Relaxed structures from a DFT study of these cases:
- interstitial H in IrO2 (P42/mnm)
- a neutral Ir vacancy in IrO2 (P42/mnm)
- H trapped at a vacancy of Ir in IrO2 (P42/mnm)
- a neutral O vacancy in IrO2 (P42/mnm)
- H trapped at a vacancy of O in IrO2 (P42/mnm)
- H migration by the interstitial mechanism in IrO2 (P42/mnm)

They can include metastable forms, forms that only their symmetry keeps from distorting, and reference structures, such as a clean host or a free molecule. Many lattices were held, and may come from another functional. Learned potentials proposed many of the starting structures, and made any amorphous part.

A supercell (1 H, 48 Ir and 96 O atoms), relaxed in r2SCAN:
145
Lattice="9.0115 9.0115 0 -9.0115 9.0115 0 0 9.0115 9.5318" pbc="T T T"
Ir 0.003 0.002 0
O 1.388 1.388 0
O -1.419 3.112 0
O 2.946 3.333 0
H 2.302 4.09 0
Ir -0.036 4.496 0
O 1.437 5.836 0
O -3.12 5.897 0
O -5.897 7.627 0
O -1.397 7.623 0
O 3.115 7.624 0
O 7.633 7.631 0
Ir -4.508 9.02 0
Ir 0.001 9.006 0
Ir 4.509 9.008 0
O -3.12 10.414 0
O 1.395 10.394 0
O 5.897 10.395 0
O -1.383 12.128 0
O 3.114 12.126 0
Ir 0.008 13.519 0
Ir 4.504 13.516 0
Ir -4.423 13.581 0
O -3.036 14.921 0
O 1.399 14.906 0
O 0.826 3.624 1.602
O -0.871 5.373 1.591
O 3.684 5.4 1.59
Ir -2.26 6.761 1.588
Ir 2.261 6.76 1.593
O 0.855 8.133 1.586
O 5.374 8.147 1.59
O -3.649 8.153 1.587
O -5.361 9.891 1.589
O -0.86 9.872 1.586
O 3.647 9.872 1.587
O 8.152 9.875 1.592
Ir -6.788 11.249 1.619
Ir -2.247 11.266 1.588
Ir 2.254 11.26 1.587
Ir 6.753 11.26 1.591
O 5.361 12.649 1.589
O -3.628 12.661 1.589
O 0.864 12.651 1.589
O -0.844 14.388 1.591
O 3.646 14.381 1.589
Ir -2.232 15.781 1.595
Ir 2.256 15.772 1.589
O 0.861 17.158 1.589
Ir -0.008 4.509 3.182
O 1.398 5.888 3.177
O -1.396 7.623 3.174
O 3.11 7.631 3.181
Ir -4.506 9.016 3.176
Ir 0 9.006 3.173
Ir 4.508 9.011 3.178
O -3.112 10.403 3.174
O 1.394 10.393 3.172
O 5.9 10.397 3.18
O -5.907 12.131 3.185
O -1.385 12.126 3.178
O 3.112 12.128 3.175
O 7.613 12.129 3.18
Ir -4.499 13.517 3.178
Ir 0.005 13.517 3.177
Ir 4.505 13.515 3.178
O -3.103 14.906 3.178
O 1.398 14.905 3.178
O 5.894 14.906 3.178
O -1.394 16.639 3.186
O 3.115 16.637 3.178
Ir -0.002 18.016 3.182
O 1.409 19.377 3.198
O -0.859 5.374 4.771
Ir -2.254 6.759 4.763
O -3.646 8.148 4.763
O 0.856 8.138 4.762
O -5.362 9.878 4.769
O -0.859 9.873 4.761
O 3.65 9.878 4.763
Ir -2.251 11.263 4.764
Ir 2.253 11.262 4.757
O -3.647 12.648 4.767
O 0.857 12.649 4.766
O 5.365 12.647 4.765
O -5.362 14.381 4.765
O -0.859 14.386 4.761
O 3.649 14.381 4.767
Ir -6.756 15.769 4.766
Ir -2.254 15.771 4.769
Ir 2.256 15.769 4.766
O 0.856 17.15 4.77
O -3.646 17.159 4.769
O -0.859 18.885 4.771
Ir -2.251 20.274 4.768
Ir 2.253 20.273 4.775
O 0.857 21.661 4.766
O -1.395 7.627 6.346
O 1.409 10.365 6.334
O 3.104 12.131 6.347
Ir -0.008 13.52 6.35
Ir -0.002 9.004 6.35
O -3.111 10.397 6.352
O -5.9 12.128 6.357
O -1.399 12.129 6.351
Ir -4.507 13.515 6.354
Ir 4.512 13.516 6.354
O -7.613 14.905 6.355
O -3.117 14.906 6.354
O 1.398 14.899 6.354
O 5.908 14.906 6.354
O -5.896 16.637 6.354
O -1.396 16.634 6.358
O 3.11 16.643 6.351
Ir -4.506 18.028 6.356
Ir -0.001 18.017 6.359
Ir 4.509 18.022 6.354
O -3.113 19.415 6.357
O 1.394 19.404 6.36
O -1.385 21.137 6.354
Ir 0.005 22.529 6.355
O -0.859 9.875 7.94
Ir 2.224 11.249 7.913
Ir -2.258 11.26 7.941
O -3.65 12.649 7.943
O 0.825 12.635 7.93
O -5.365 14.381 7.943
O -0.871 14.384 7.941
O 3.685 14.412 7.941
Ir -6.755 15.772 7.943
Ir -2.26 15.773 7.944
Ir 2.261 15.771 7.939
Ir 6.78 15.781 7.936
O 0.855 17.145 7.946
O -8.15 17.158 7.942
O -3.649 17.165 7.945
O 5.374 17.159 7.942
O -5.361 18.902 7.944
O -0.86 18.883 7.946
O 3.648 18.883 7.944
Ir -2.247 20.277 7.944
Ir 2.254 20.272 7.945
O -3.628 21.673 7.943
O 0.864 21.662 7.943
O -0.844 23.399 7.941

A supercell (1 H, 47 Ir and 96 O atoms), relaxed in r2SCAN:
144
Lattice="9.0115 9.0115 0 -9.0115 9.0115 0 0 9.0115 9.5318" pbc="T T T"
O 1.355 1.44 -0.001
O -1.378 3.092 0
O 3.11 3.112 -0.001
Ir -4.505 4.511 0
Ir -0.002 4.497 -0.001
Ir 4.494 4.496 -0.001
O -3.115 5.899 0
O 1.383 5.898 0
O 5.876 5.879 -0.001
O -5.918 7.639 -0.001
O -1.39 7.622 0
O 3.107 7.626 0
O 7.581 7.58 0
Ir -4.512 9.013 -0.001
Ir -0.001 9.013 -0.001
Ir 4.505 9.012 0
H -8.092 9.569 0
O -3.114 10.398 -0.001
O 1.389 10.404 -0.001
O 5.919 10.384 -0.001
O -1.385 12.12 -0.001
O 3.116 12.13 0
Ir -0.001 13.52 -0.001
O 1.371 14.936 0
O 0.865 3.644 1.593
O -0.864 5.365 1.587
O 3.638 5.364 1.59
Ir -2.251 6.762 1.59
Ir 2.249 6.759 1.588
O 5.358 8.136 1.582
O -3.646 8.151 1.588
O 0.86 8.154 1.594
O -5.37 9.879 1.59
O -0.861 9.873 1.594
O 3.644 9.876 1.588
O 8.141 9.901 1.619
Ir 6.793 11.228 1.598
Ir -6.755 11.27 1.599
Ir -2.253 11.263 1.588
Ir 2.252 11.266 1.588
O 5.378 12.647 1.577
O -3.648 12.653 1.59
O 0.864 12.66 1.588
O -0.879 14.372 1.582
O 3.63 14.39 1.579
Ir -2.259 15.766 1.552
Ir 2.216 15.809 1.598
O 0.905 17.184 1.604
O -1.391 16.63 3.146
Ir -0.004 18.026 3.114
Ir -0.002 4.507 3.177
O 1.386 5.9 3.177
O -1.388 7.623 3.184
O 3.113 7.62 3.176
Ir -4.506 9.012 3.177
Ir -0.001 9.013 3.196
Ir 4.505 9.009 3.175
O -3.115 10.402 3.176
O 1.388 10.404 3.182
O 5.893 10.405 3.178
O -5.893 12.13 3.185
O -1.391 12.126 3.176
O 3.117 12.13 3.172
O 7.613 12.131 3.18
Ir -4.504 13.521 3.186
Ir -0.004 13.52 3.175
Ir 4.506 13.521 3.165
O -3.116 14.91 3.181
O 1.385 14.915 3.177
O 5.897 14.912 3.177
O 3.119 16.625 3.18
O 1.392 19.42 3.176
O 0.859 17.161 4.736
O -0.869 18.882 4.738
O -0.864 5.37 4.768
Ir 2.249 6.761 4.763
O 0.859 8.149 4.795
O -3.643 8.151 4.768
O -0.869 9.871 4.793
O 3.643 9.873 4.762
Ir -6.757 11.268 4.77
Ir -2.253 11.264 4.763
Ir 2.255 11.268 4.761
O -8.149 12.659 4.769
O -3.644 12.659 4.771
O 0.862 12.659 4.762
O 5.367 12.659 4.76
O -5.368 14.38 4.771
O -0.864 14.381 4.763
O 3.644 14.38 4.76
Ir -2.253 15.771 4.758
Ir 2.249 15.772 4.768
Ir 6.758 15.772 4.773
O -3.642 17.162 4.763
O 3.643 18.885 4.769
Ir -2.253 20.275 4.768
O 3.119 12.13 6.346
Ir 4.508 13.521 6.345
O 5.895 14.91 6.35
O -1.388 16.635 6.347
Ir -0.001 18.024 6.335
O 1.389 19.416 6.349
O -1.391 7.619 6.385
Ir -0.004 9.015 6.417
O -3.118 10.406 6.352
O 1.392 10.409 6.355
O -5.895 12.13 6.359
O -1.399 12.131 6.351
Ir -4.505 13.521 6.366
Ir -0.002 13.518 6.354
O -7.627 14.915 6.354
O -3.114 14.912 6.354
O 1.386 14.911 6.354
O -5.893 16.626 6.351
O 3.113 16.632 6.355
Ir -4.506 18.023 6.354
Ir 4.505 18.02 6.356
O -3.115 19.413 6.355
O -1.39 21.137 6.355
Ir -0.004 22.532 6.356
O -0.871 9.901 7.912
Ir -2.218 11.228 7.932
Ir 2.256 11.27 7.932
O 0.865 12.655 7.938
O -0.864 14.377 7.944
O 3.638 14.376 7.941
Ir -6.796 15.809 7.933
Ir -2.251 15.773 7.941
Ir 2.249 15.77 7.943
O 5.358 17.147 7.949
O -8.107 17.184 7.927
O -3.645 17.162 7.943
O 0.86 17.165 7.936
O -5.37 18.89 7.941
O -0.86 18.884 7.937
O 3.644 18.888 7.943
Ir -2.253 20.275 7.943
Ir 2.252 20.278 7.943
O -3.648 21.664 7.941
O 0.864 21.672 7.943
O -0.878 23.383 7.949
O -3.634 12.647 7.953
O -5.381 14.39 7.952
Ir 6.753 15.766 7.978

A supercell (1 H, 47 Ir and 96 O atoms), relaxed in r2SCAN:
144
Lattice="9.0115 9.0115 0 -9.0115 9.0115 0 0 9.0115 9.5318" pbc="T T T"
O -1.373 3.093 0.001
O 3.127 3.128 0.003
Ir 0 4.504 0
Ir 4.505 4.507 0.002
O -3.112 5.895 0
O 1.385 5.904 -0.001
O 5.884 5.885 0.003
O -1.39 7.621 0.003
O 3.109 7.627 -0.001
Ir 0 9.013 0.004
Ir 4.508 9.012 0
O -7.58 10.43 0.005
O -3.111 10.399 0.004
O 1.391 10.402 0.002
O 5.919 10.386 0.001
O -1.386 12.122 0.004
O 3.118 12.123 0
O -1.42 16.591 0.003
H 0.554 17.527 0.713
O 0.874 3.651 1.585
O -0.863 5.366 1.59
O 3.644 5.368 1.594
Ir -2.25 6.759 1.592
Ir 2.252 6.76 1.589
O -3.644 8.147 1.589
O 5.362 8.139 1.585
O 0.861 8.152 1.598
O -5.359 9.885 1.583
O -0.859 9.87 1.6
O 3.646 9.875 1.59
O 8.119 9.904 1.635
Ir 6.784 11.239 1.599
Ir -6.755 11.267 1.56
Ir -2.25 11.262 1.593
Ir 2.253 11.263 1.592
O 5.376 12.648 1.58
O -3.642 12.654 1.593
O 0.865 12.656 1.589
O -0.873 14.371 1.583
O 3.65 14.373 1.583
Ir -2.254 15.767 1.559
Ir 2.265 15.758 1.573
O 0.856 17.164 1.576
Ir -0.042 18.065 3.138
Ir 0.002 4.507 3.178
O 1.391 5.897 3.177
O -1.388 7.622 3.188
O 3.116 7.62 3.177
Ir -4.507 9.012 3.176
Ir 0.002 9.01 3.203
Ir 4.506 9.011 3.178
O -3.113 10.399 3.18
O 1.389 10.401 3.188
O 5.886 10.414 3.182
O -5.896 12.126 3.183
O -1.386 12.124 3.181
O 3.115 12.125 3.181
O 7.61 12.137 3.182
Ir -4.503 13.516 3.188
Ir 0.001 13.52 3.176
Ir 4.507 13.516 3.172
O -3.114 14.909 3.183
O 1.389 14.913 3.166
O 5.898 14.909 3.181
O -1.399 16.64 3.157
O 3.113 16.634 3.166
O 1.383 19.424 3.158
O 0.851 17.173 4.738
O -0.862 5.37 4.768
Ir 2.253 6.759 4.761
O -3.644 8.149 4.767
O 0.864 8.148 4.801
O -0.859 9.871 4.803
O 3.642 9.873 4.768
Ir -6.758 11.265 4.761
Ir -2.248 11.26 4.766
Ir 2.253 11.265 4.775
Ir 6.752 11.271 4.772
O -8.15 12.656 4.767
O -3.641 12.654 4.771
O 0.863 12.657 4.767
O 5.364 12.66 4.764
O -5.364 14.376 4.771
O -0.86 14.382 4.765
O 3.639 14.383 4.76
Ir -2.253 15.77 4.761
Ir 2.243 15.78 4.756
Ir 6.758 15.77 4.775
O -3.643 17.163 4.766
O -0.872 18.895 4.757
O 3.641 18.883 4.765
Ir 4.501 13.522 6.348
O -7.616 14.903 6.348
O 1.387 14.916 6.348
O -5.89 16.627 6.348
O 3.109 16.636 6.348
Ir -0.002 18.026 6.343
O -1.391 7.616 6.384
Ir 0.002 9.01 6.43
O -3.116 10.404 6.355
O 1.395 10.403 6.383
O -5.894 12.123 6.356
O -1.392 12.127 6.355
O 3.112 12.128 6.354
Ir -4.501 13.514 6.364
Ir 0.003 13.518 6.355
O -3.111 14.906 6.356
O 5.895 14.911 6.353
O -1.389 16.635 6.35
Ir -4.505 18.026 6.355
Ir 4.505 18.02 6.355
O -3.118 19.418 6.359
O 1.388 19.413 6.35
O -1.394 21.142 6.358
Ir -0.002 22.529 6.355
O -0.878 9.888 7.918
Ir -2.211 11.223 7.936
O 0.875 12.661 7.949
O -5.372 14.384 7.946
O -0.862 14.378 7.943
O 3.64 14.382 7.942
Ir -6.787 15.8 7.923
Ir -2.25 15.771 7.942
Ir 2.25 15.774 7.939
O -8.124 17.139 7.929
O 5.362 17.149 7.949
O -3.64 17.163 7.942
O 0.858 17.166 7.938
O -5.361 18.896 7.949
O -0.862 18.886 7.944
O 3.646 18.885 7.943
Ir -2.254 20.278 7.947
Ir 2.253 20.273 7.942
O -3.646 21.669 7.942
O 0.861 21.664 7.942
O -0.873 23.384 7.949
Ir 2.255 11.266 7.977
O -3.629 12.642 7.954
Ir 6.757 15.767 7.978
Ir -4.501 13.513 9.528
O -5.898 16.634 9.516
Ir -4.503 18.022 9.531
Ir 0.002 22.527 9.531
O 1.391 23.922 9.516

A supercell (1 H, 48 Ir and 95 O atoms), relaxed in r2SCAN:
144
Lattice="9.0115 9.0115 0 -9.0115 9.0115 0 0 9.0115 9.5318" pbc="T T T"
Ir 0.042 0.042 -0.001
H 1.387 1.396 0
O -1.391 3.118 -0.001
O 3.133 3.135 0
Ir -0.011 4.517 -0.001
Ir 4.524 4.526 -0.001
O -3.117 5.895 -0.001
O 1.387 5.903 -0.001
O 5.913 5.914 -0.001
O -5.895 7.622 0
O -1.392 7.621 -0.001
O 3.115 7.628 -0.001
O 7.644 7.646 -0.001
Ir -4.496 9.002 0
Ir 0 9.012 -0.001
Ir 4.509 9.016 -0.001
O -3.109 10.399 -0.001
O 1.391 10.403 -0.001
O 5.898 10.406 -0.001
O -1.386 12.129 -0.001
O 3.111 12.123 -0.001
Ir 0.003 13.521 -0.001
Ir 4.503 13.514 -0.001
O 1.395 14.908 -0.001
Ir -6.769 11.255 1.522
O 0.847 3.638 1.567
O -0.865 5.374 1.59
O 3.651 5.382 1.583
Ir -2.255 6.758 1.59
Ir 2.252 6.764 1.587
O -3.639 8.147 1.59
O 0.861 8.151 1.59
O 5.374 8.159 1.591
O -5.374 9.86 1.567
O -0.861 9.874 1.59
O 3.644 9.876 1.591
O 8.163 9.893 1.589
Ir -2.249 11.265 1.587
Ir 2.251 11.263 1.594
Ir 6.758 11.266 1.589
O -3.632 12.663 1.583
O 0.862 12.655 1.591
O 5.361 12.651 1.591
O -0.853 14.387 1.591
O 3.639 14.374 1.591
Ir -2.24 15.785 1.593
Ir 2.254 15.77 1.589
O 0.881 17.174 1.589
O -5.909 12.114 3.147
O 1.388 19.41 3.145
Ir 0 4.505 3.171
O 1.391 5.897 3.174
O -1.392 7.621 3.179
O 3.114 7.624 3.177
Ir -4.508 9.013 3.171
Ir 0 9.012 3.181
Ir 4.505 9.015 3.18
O -3.115 10.402 3.174
O 1.391 10.403 3.187
O 5.896 10.403 3.179
O -1.389 12.127 3.177
O 3.108 12.121 3.19
O 7.617 12.13 3.177
Ir -4.509 13.515 3.162
Ir 0.002 13.517 3.18
Ir 4.499 13.512 3.184
O -3.116 14.908 3.175
O 1.392 14.908 3.179
O 5.892 14.904 3.178
O -1.388 16.636 3.183
O 3.118 16.629 3.177
Ir 0.003 18.026 3.171
Ir -6.767 11.257 4.743
O -0.861 5.368 4.762
Ir -2.255 6.758 4.764
Ir 2.254 6.758 4.763
O -3.646 8.151 4.762
O 0.864 8.151 4.77
O -5.372 9.873 4.756
O -0.861 9.877 4.77
O 3.639 9.873 4.775
Ir -2.254 11.266 4.763
Ir 2.244 11.257 4.788
Ir 6.757 11.266 4.767
O 5.361 12.65 4.774
O -8.152 12.651 4.755
O -3.65 12.65 4.756
O 0.86 12.652 4.775
O -5.374 14.374 4.756
O -0.861 14.379 4.769
O 3.638 14.374 4.775
Ir -2.255 15.769 4.767
Ir 2.254 15.77 4.767
O -3.646 17.163 4.769
O 0.863 17.162 4.761
O -0.861 18.888 4.761
O -1.388 7.625 6.347
O -5.904 12.12 6.34
Ir -4.512 13.512 6.347
Ir 0 18.024 6.35
O 1.391 19.415 6.344
Ir 0.003 9.015 6.36
O -3.115 10.403 6.351
O 1.388 10.4 6.385
O -1.395 12.131 6.354
O 3.102 12.115 6.384
Ir 0 13.517 6.359
Ir 4.503 13.515 6.368
O -7.62 14.908 6.351
O -3.119 14.904 6.353
O 1.391 14.908 6.357
O 5.896 14.908 6.356
O -5.894 16.629 6.354
O -1.392 16.633 6.352
O 3.114 16.636 6.354
Ir -4.508 18.024 6.36
Ir 4.505 18.026 6.351
O -3.115 19.414 6.357
O -1.389 21.138 6.354
Ir 0.002 22.528 6.351
O -0.848 9.894 7.942
Ir -2.253 11.267 7.941
O -3.65 12.651 7.939
O -5.372 14.374 7.939
O -0.865 14.386 7.941
O 3.65 14.393 7.948
Ir -6.757 15.77 7.942
Ir -2.255 15.769 7.941
Ir 2.252 15.776 7.944
Ir 6.772 15.785 7.938
O -8.131 17.174 7.942
O -3.639 17.159 7.941
O 0.861 17.163 7.941
O 5.374 17.17 7.94
O -0.861 18.886 7.941
O 3.644 18.887 7.94
Ir -2.249 20.276 7.944
Ir 2.251 20.275 7.937
O -3.632 21.674 7.948
O 0.862 21.667 7.94
O -0.853 23.399 7.94
Ir 2.243 11.255 8.009
O 0.847 12.65 7.964
O -5.375 18.872 7.964
